Relaxed structures from a DFT study of these cases:
- the reaction MeSO3H → CH3O3S* + H* (by C-H scission; MeSO3H = methanesulfonic acid) on bare Cu(111)
- the reaction MeSO3H → O3SMe* + H* (by O-H scission; MeSO3H = methanesulfonic acid) on bare Cu(111)
- methanesulfonic acid adsorbed on bare Cu(111)

They can include metastable forms and reference structures, such as a clean host or a free molecule. Learned potentials proposed many of the starting structures, and made any amorphous part.

A slab (CCu64H4O3S), relaxed in r2SCAN+rVV10 with the first 32 atoms held:
73
Lattice="10.07 0 0 -5.035 8.7209 0 0 0 25" pbc="T T F"
Cu 0 1.454 6
Cu 2.518 1.454 6
Cu 5.035 1.454 6
Cu 7.552 1.454 6
Cu -1.259 3.634 6
Cu 1.259 3.634 6
Cu 3.776 3.634 6
Cu 6.294 3.634 6
Cu -2.518 5.814 6
Cu 0 5.814 6
Cu 2.518 5.814 6
Cu 5.035 5.814 6
Cu -3.776 7.994 6
Cu -1.259 7.994 6
Cu 1.259 7.994 6
Cu 3.776 7.994 6
Cu 1.259 0.727 8.056
Cu 3.776 0.727 8.056
Cu 6.294 0.727 8.056
Cu 8.811 0.727 8.056
Cu 0 2.907 8.056
Cu 2.518 2.907 8.056
Cu 5.035 2.907 8.056
Cu 7.552 2.907 8.056
Cu -1.259 5.087 8.056
Cu 1.259 5.087 8.056
Cu 3.776 5.087 8.056
Cu 6.294 5.087 8.056
Cu -2.518 7.267 8.056
Cu 0 7.267 8.056
Cu 2.518 7.267 8.056
Cu 5.035 7.267 8.056
Cu 2.51 0.004 10.097
Cu 5.025 0.005 10.097
Cu 7.544 0.006 10.096
Cu 10.065 0.005 10.092
Cu 1.252 2.184 10.096
Cu 3.767 2.182 10.094
Cu 6.285 2.186 10.102
Cu 8.803 2.184 10.1
Cu -0.008 4.365 10.1
Cu 2.508 4.377 10.123
Cu 5.029 4.363 10.087
Cu 7.543 4.365 10.102
Cu -1.268 6.547 10.098
Cu 1.262 6.539 10.128
Cu 3.756 6.538 10.119
Cu 6.288 6.548 10.09
Cu -0.01 1.457 12.139
Cu 2.508 1.457 12.135
Cu 5.024 1.46 12.143
Cu 7.542 1.464 12.138
Cu -1.275 3.636 12.137
Cu 1.238 3.622 12.124
Cu 3.784 3.626 12.116
Cu 6.28 3.642 12.147
Cu -2.531 5.821 12.143
Cu -0.033 5.817 12.123
Cu 5.046 5.813 12.113
Cu -3.786 7.999 12.133
Cu -1.272 8.002 12.136
Cu 1.243 8.02 12.124
Cu 3.776 8.016 12.115
Cu 2.516 5.819 12.238
H 4.555 4.674 14.271
O 2.302 5.799 14.376
H 4.546 7.461 14.776
O 4.33 4.689 15.238
S 3.171 5.713 15.542
C 4.016 7.249 15.708
H 3.261 8.011 15.898
H 4.707 7.166 16.544
O 2.597 5.333 16.784

A slab (CCu64H4O3S), relaxed in r2SCAN+rVV10 with the first 32 atoms held:
73
Lattice="10.07 0 0 -5.035 8.7209 0 0 0 25" pbc="T T F"
Cu 0 1.454 6
Cu 2.518 1.454 6
Cu 5.035 1.454 6
Cu 7.552 1.454 6
Cu -1.259 3.634 6
Cu 1.259 3.634 6
Cu 3.776 3.634 6
Cu 6.294 3.634 6
Cu -2.518 5.814 6
Cu 0 5.814 6
Cu 2.518 5.814 6
Cu 5.035 5.814 6
Cu -3.776 7.994 6
Cu -1.259 7.994 6
Cu 1.259 7.994 6
Cu 3.776 7.994 6
Cu 1.259 0.727 8.056
Cu 3.776 0.727 8.056
Cu 6.294 0.727 8.056
Cu 8.811 0.727 8.056
Cu 0 2.907 8.056
Cu 2.518 2.907 8.056
Cu 5.035 2.907 8.056
Cu 7.552 2.907 8.056
Cu -1.259 5.087 8.056
Cu 1.259 5.087 8.056
Cu 3.776 5.087 8.056
Cu 6.294 5.087 8.056
Cu -2.518 7.267 8.056
Cu 0 7.267 8.056
Cu 2.518 7.267 8.056
Cu 5.035 7.267 8.056
Cu 2.502 0.002 10.117
Cu 5.029 0.006 10.093
Cu 7.543 0.006 10.095
Cu 10.068 -0.001 10.116
Cu 1.251 2.186 10.099
Cu 3.77 2.187 10.1
Cu 6.286 2.183 10.096
Cu 8.801 2.183 10.092
Cu -0.007 4.365 10.099
Cu 2.511 4.366 10.102
Cu 5.027 4.357 10.08
Cu 7.543 4.373 10.116
Cu -1.273 6.54 10.117
Cu 1.253 6.546 10.099
Cu 3.762 6.549 10.08
Cu -3.774 6.551 10.125
Cu -0.016 1.472 12.128
Cu 2.513 1.476 12.13
Cu 5.026 1.46 12.139
Cu 7.54 1.459 12.133
Cu -1.261 3.627 12.127
Cu 1.253 3.641 12.141
Cu 6.269 3.63 12.127
Cu 0.009 5.816 12.128
Cu 4.995 5.801 12.075
Cu -1.251 8.012 12.118
Cu 1.249 8.001 12.138
Cu 3.749 7.994 12.126
Cu 3.768 3.644 12.153
Cu -2.519 5.807 12.193
Cu 2.512 5.819 12.15
Cu -3.795 8.013 12.194
H 4.808 5.57 14.338
O -2.548 5.823 14.545
O -3.845 7.923 14.557
S -3.592 6.625 15.14
O 5.145 5.798 15.251
C -3.265 6.819 16.855
H -2.344 7.395 16.921
H -3.141 5.833 17.295
H -4.094 7.359 17.305

A slab (CCu64H4O3S), relaxed in r2SCAN+rVV10 with the first 32 atoms held:
73
Lattice="10.07 0 0 -5.035 8.7209 0 0 0 25" pbc="T T F"
Cu 0 1.454 6
Cu 2.518 1.454 6
Cu 5.035 1.454 6
Cu 7.552 1.454 6
Cu -1.259 3.634 6
Cu 1.259 3.634 6
Cu 3.776 3.634 6
Cu 6.294 3.634 6
Cu -2.518 5.814 6
Cu 0 5.814 6
Cu 2.518 5.814 6
Cu 5.035 5.814 6
Cu -3.776 7.994 6
Cu -1.259 7.994 6
Cu 1.259 7.994 6
Cu 3.776 7.994 6
Cu 1.259 0.727 8.056
Cu 3.776 0.727 8.056
Cu 6.294 0.727 8.056
Cu 8.811 0.727 8.056
Cu 0 2.907 8.056
Cu 2.518 2.907 8.056
Cu 5.035 2.907 8.056
Cu 7.552 2.907 8.056
Cu -1.259 5.087 8.056
Cu 1.259 5.087 8.056
Cu 3.776 5.087 8.056
Cu 6.294 5.087 8.056
Cu -2.518 7.267 8.056
Cu 0 7.267 8.056
Cu 2.518 7.267 8.056
Cu 5.035 7.267 8.056
Cu 2.512 0.004 10.101
Cu 5.024 0.005 10.091
Cu 7.545 0.005 10.099
Cu 10.064 0.004 10.097
Cu 1.252 2.182 10.093
Cu 3.768 2.183 10.096
Cu 6.285 2.184 10.1
Cu 8.804 2.185 10.099
Cu -0.01 4.364 10.089
Cu 2.511 4.379 10.124
Cu 5.028 4.365 10.099
Cu 7.545 4.366 10.1
Cu -1.27 6.548 10.088
Cu 1.265 6.538 10.118
Cu 3.759 6.54 10.128
Cu 6.287 6.547 10.097
Cu -0.008 1.462 12.141
Cu 2.508 1.458 12.135
Cu 5.024 1.457 12.14
Cu 7.542 1.462 12.137
Cu -1.27 3.639 12.137
Cu 1.235 3.627 12.114
Cu 3.777 3.623 12.125
Cu 6.29 3.636 12.138
Cu -2.523 5.821 12.142
Cu -0.031 5.82 12.111
Cu 5.05 5.815 12.122
Cu -3.782 8.002 12.135
Cu -1.265 7.996 12.143
Cu 1.235 8.015 12.12
Cu 3.774 8.021 12.125
Cu 2.5 5.821 12.24
H 0.404 6.86 14.267
O 2.732 5.912 14.371
H 0.628 4.071 14.753
O 0.619 6.845 15.236
S 1.857 5.916 15.536
C 1.141 4.315 15.687
H 1.958 3.616 15.863
H 0.449 4.33 16.526
O 2.397 6.33 16.782

A slab (CCu64H4O3S), relaxed in r2SCAN+rVV10 with the first 32 atoms held:
73
Lattice="10.07 0 0 -5.035 8.7209 0 0 0 25" pbc="T T F"
Cu 0 1.454 6
Cu 2.518 1.454 6
Cu 5.035 1.454 6
Cu 7.552 1.454 6
Cu -1.259 3.634 6
Cu 1.259 3.634 6
Cu 3.776 3.634 6
Cu 6.294 3.634 6
Cu -2.518 5.814 6
Cu 0 5.814 6
Cu 2.518 5.814 6
Cu 5.035 5.814 6
Cu -3.776 7.994 6
Cu -1.259 7.994 6
Cu 1.259 7.994 6
Cu 3.776 7.994 6
Cu 1.259 0.727 8.056
Cu 3.776 0.727 8.056
Cu 6.294 0.727 8.056
Cu 8.811 0.727 8.056
Cu 0 2.907 8.056
Cu 2.518 2.907 8.056
Cu 5.035 2.907 8.056
Cu 7.552 2.907 8.056
Cu -1.259 5.087 8.056
Cu 1.259 5.087 8.056
Cu 3.776 5.087 8.056
Cu 6.294 5.087 8.056
Cu -2.518 7.267 8.056
Cu 0 7.267 8.056
Cu 2.518 7.267 8.056
Cu 5.035 7.267 8.056
Cu 2.509 0.005 10.1
Cu 5.029 0.004 10.096
Cu 7.545 0.004 10.097
Cu 10.06 0.005 10.097
Cu 1.25 2.186 10.101
Cu 3.769 2.185 10.1
Cu 6.287 2.182 10.092
Cu 8.802 2.181 10.089
Cu -2.526 4.379 10.119
Cu -0.005 4.364 10.087
Cu 2.508 4.365 10.102
Cu 5.026 4.365 10.096
Cu -3.773 6.539 10.128
Cu -1.278 6.54 10.124
Cu 1.253 6.547 10.094
Cu 3.767 6.547 10.097
Cu -0.014 1.461 12.143
Cu 2.507 1.466 12.137
Cu 5.027 1.46 12.139
Cu 7.543 1.459 12.133
Cu -1.252 3.623 12.111
Cu 1.245 3.64 12.146
Cu 3.762 3.638 12.138
Cu 6.275 3.622 12.115
Cu 0.01 5.81 12.118
Cu 2.507 5.82 12.143
Cu 5.004 5.814 12.124
Cu -3.796 8.021 12.123
Cu -1.26 8.018 12.124
Cu 1.25 8 12.134
Cu 3.763 8.002 12.136
Cu -2.524 5.812 12.239
H -0.539 4.578 14.259
O -2.611 6.01 14.374
H 7.069 3.251 14.782
O -0.658 4.766 15.227
S -2.11 5.292 15.539
C 7.017 3.815 15.716
H 5.991 4.115 15.923
H 7.432 3.245 16.545
O -2.045 5.983 16.778

A slab (CCu64H4O3S), relaxed in r2SCAN+rVV10 with the first 32 atoms held:
73
Lattice="10.07 0 0 -5.035 8.7209 0 0 0 25" pbc="T T F"
Cu 0 1.454 6
Cu 2.518 1.454 6
Cu 5.035 1.454 6
Cu 7.552 1.454 6
Cu -1.259 3.634 6
Cu 1.259 3.634 6
Cu 3.776 3.634 6
Cu 6.294 3.634 6
Cu -2.518 5.814 6
Cu 0 5.814 6
Cu 2.518 5.814 6
Cu 5.035 5.814 6
Cu -3.776 7.994 6
Cu -1.259 7.994 6
Cu 1.259 7.994 6
Cu 3.776 7.994 6
Cu 1.259 0.727 8.056
Cu 3.776 0.727 8.056
Cu 6.294 0.727 8.056
Cu 8.811 0.727 8.056
Cu 0 2.907 8.056
Cu 2.518 2.907 8.056
Cu 5.035 2.907 8.056
Cu 7.552 2.907 8.056
Cu -1.259 5.087 8.056
Cu 1.259 5.087 8.056
Cu 3.776 5.087 8.056
Cu 6.294 5.087 8.056
Cu -2.518 7.267 8.056
Cu 0 7.267 8.056
Cu 2.518 7.267 8.056
Cu 5.035 7.267 8.056
Cu 2.507 0.002 10.092
Cu 5.027 0.005 10.1
Cu 7.548 0.003 10.097
Cu 10.062 0.002 10.097
Cu 1.25 2.192 10.116
Cu 3.769 2.185 10.101
Cu 6.286 2.185 10.1
Cu 8.804 2.183 10.095
Cu 0 4.369 10.136
Cu 2.502 4.355 10.104
Cu 5.028 4.368 10.096
Cu 7.543 4.366 10.095
Cu -1.262 6.541 10.116
Cu 1.24 6.544 10.103
Cu 6.284 6.545 10.098
Cu 3.777 6.55 10.078
Cu -0.021 1.444 12.125
Cu 2.516 1.446 12.128
Cu 5.028 1.46 12.138
Cu 7.54 1.456 12.139
Cu -1.292 3.626 12.117
Cu 3.781 3.641 12.13
Cu 6.279 3.639 12.139
Cu -2.546 5.817 12.127
Cu 2.534 5.834 12.075
Cu 5.017 5.822 12.148
Cu -3.789 7.998 12.136
Cu -1.275 8.012 12.129
Cu 1.257 8.011 12.128
Cu 3.766 7.993 12.147
Cu 1.259 3.626 12.195
Cu -0.015 5.836 12.192
H 2.802 5.893 14.342
O 1.251 3.653 14.535
O 0.054 5.81 14.569
S 1.064 4.952 15.141
O 2.438 5.709 15.255
H -0.215 4.228 16.92
C 0.741 4.743 16.856
H 1.538 4.141 17.285
H 0.685 5.725 17.318

A slab (CCu64H4O3S), relaxed in r2SCAN+rVV10 with the first 32 atoms held:
73
Lattice="10.07 0 0 -5.035 8.7209 0 0 0 25" pbc="T T F"
Cu 0 1.454 6
Cu 2.518 1.454 6
Cu 5.035 1.454 6
Cu 7.552 1.454 6
Cu -1.259 3.634 6
Cu 1.259 3.634 6
Cu 3.776 3.634 6
Cu 6.294 3.634 6
Cu -2.518 5.814 6
Cu 0 5.814 6
Cu 2.518 5.814 6
Cu 5.035 5.814 6
Cu -3.776 7.994 6
Cu -1.259 7.994 6
Cu 1.259 7.994 6
Cu 3.776 7.994 6
Cu 1.259 0.727 8.056
Cu 3.776 0.727 8.056
Cu 6.294 0.727 8.056
Cu 8.811 0.727 8.056
Cu 0 2.907 8.056
Cu 2.518 2.907 8.056
Cu 5.035 2.907 8.056
Cu 7.552 2.907 8.056
Cu -1.259 5.087 8.056
Cu 1.259 5.087 8.056
Cu 3.776 5.087 8.056
Cu 6.294 5.087 8.056
Cu -2.518 7.267 8.056
Cu 0 7.267 8.056
Cu 2.518 7.267 8.056
Cu 5.035 7.267 8.056
Cu 2.513 0 10.081
Cu 5.031 0.002 10.082
Cu 7.545 0 10.079
Cu 10.061 0 10.086
Cu -1.266 2.203 10.111
Cu 1.251 2.182 10.09
Cu 3.771 2.2 10.115
Cu 6.287 2.196 10.111
Cu -0.006 4.367 10.073
Cu 2.524 4.361 10.109
Cu 7.531 4.357 10.11
Cu -1.267 6.545 10.075
Cu 1.233 6.534 10.104
Cu 3.785 6.538 10.107
Cu 6.293 6.527 10.132
Cu 5.027 4.365 10.172
Cu 2.491 1.435 12.115
Cu 5.026 1.42 12.104
Cu 7.561 1.432 12.114
Cu -0.01 1.456 12.125
Cu 1.236 3.624 12.098
Cu 2.481 5.836 12.099
Cu -3.775 8.025 12.108
Cu -1.265 8.013 12.11
Cu 1.249 7.997 12.122
Cu 3.757 8.022 12.114
Cu -1.239 3.637 12.164
Cu 3.714 3.608 12.197
Cu 6.316 3.59 12.187
Cu -2.489 5.834 12.15
Cu -0.006 5.821 12.177
Cu 5.027 5.877 12.194
H -1.256 5.094 13.11
O 6.226 3.617 14.287
O 3.779 3.684 14.295
O 5.061 5.77 14.29
S 5.024 4.357 14.709
C 5.029 4.359 16.469
H 4.995 3.326 16.804
H 5.943 4.847 16.799
H 4.151 4.907 16.805

A slab (CCu64H4O3S), relaxed in r2SCAN+rVV10 with the first 32 atoms held:
73
Lattice="10.07 0 0 -5.035 8.7209 0 0 0 25" pbc="T T F"
Cu 0 1.454 6
Cu 2.518 1.454 6
Cu 5.035 1.454 6
Cu 7.552 1.454 6
Cu -1.259 3.634 6
Cu 1.259 3.634 6
Cu 3.776 3.634 6
Cu 6.294 3.634 6
Cu -2.518 5.814 6
Cu 0 5.814 6
Cu 2.518 5.814 6
Cu 5.035 5.814 6
Cu -3.776 7.994 6
Cu -1.259 7.994 6
Cu 1.259 7.994 6
Cu 3.776 7.994 6
Cu 1.259 0.727 8.056
Cu 3.776 0.727 8.056
Cu 6.294 0.727 8.056
Cu 8.811 0.727 8.056
Cu 0 2.907 8.056
Cu 2.518 2.907 8.056
Cu 5.035 2.907 8.056
Cu 7.552 2.907 8.056
Cu -1.259 5.087 8.056
Cu 1.259 5.087 8.056
Cu 3.776 5.087 8.056
Cu 6.294 5.087 8.056
Cu -2.518 7.267 8.056
Cu 0 7.267 8.056
Cu 2.518 7.267 8.056
Cu 5.035 7.267 8.056
Cu 5.016 0.015 10.127
Cu 7.543 0.005 10.079
Cu 1.25 2.185 10.083
Cu 3.77 2.181 10.08
Cu 6.291 2.184 10.076
Cu 8.801 2.186 10.08
Cu -0.012 4.369 10.081
Cu 2.529 4.353 10.111
Cu 5.034 4.366 10.083
Cu 7.529 4.372 10.129
Cu -3.761 6.544 10.141
Cu -1.282 6.543 10.138
Cu 1.246 6.544 10.081
Cu 3.768 6.546 10.085
Cu -5.03 8.716 10.108
Cu -2.523 8.706 10.133
Cu 7.558 1.449 12.107
Cu -0.021 1.479 12.112
Cu 2.49 1.487 12.089
Cu -1.25 3.614 12.105
Cu 1.252 3.641 12.124
Cu 0.027 5.801 12.1
Cu 2.506 5.817 12.126
Cu 4.987 5.823 12.086
Cu 1.272 7.997 12.107
Cu 3.74 8 12.111
Cu 5.037 1.479 12.159
Cu 3.762 3.64 12.18
Cu 6.268 3.612 12.158
Cu -3.832 8.026 12.184
Cu -1.228 8.024 12.181
Cu -2.524 5.757 12.254
H 5.017 2.92 13.128
C -2.517 5.652 14.29
O -3.775 7.943 14.361
O -1.31 7.966 14.367
H -1.608 5.194 14.681
H 6.66 5.169 14.689
S -2.537 7.281 14.764
O -2.549 7.26 16.365
H -2.665 8.168 16.685
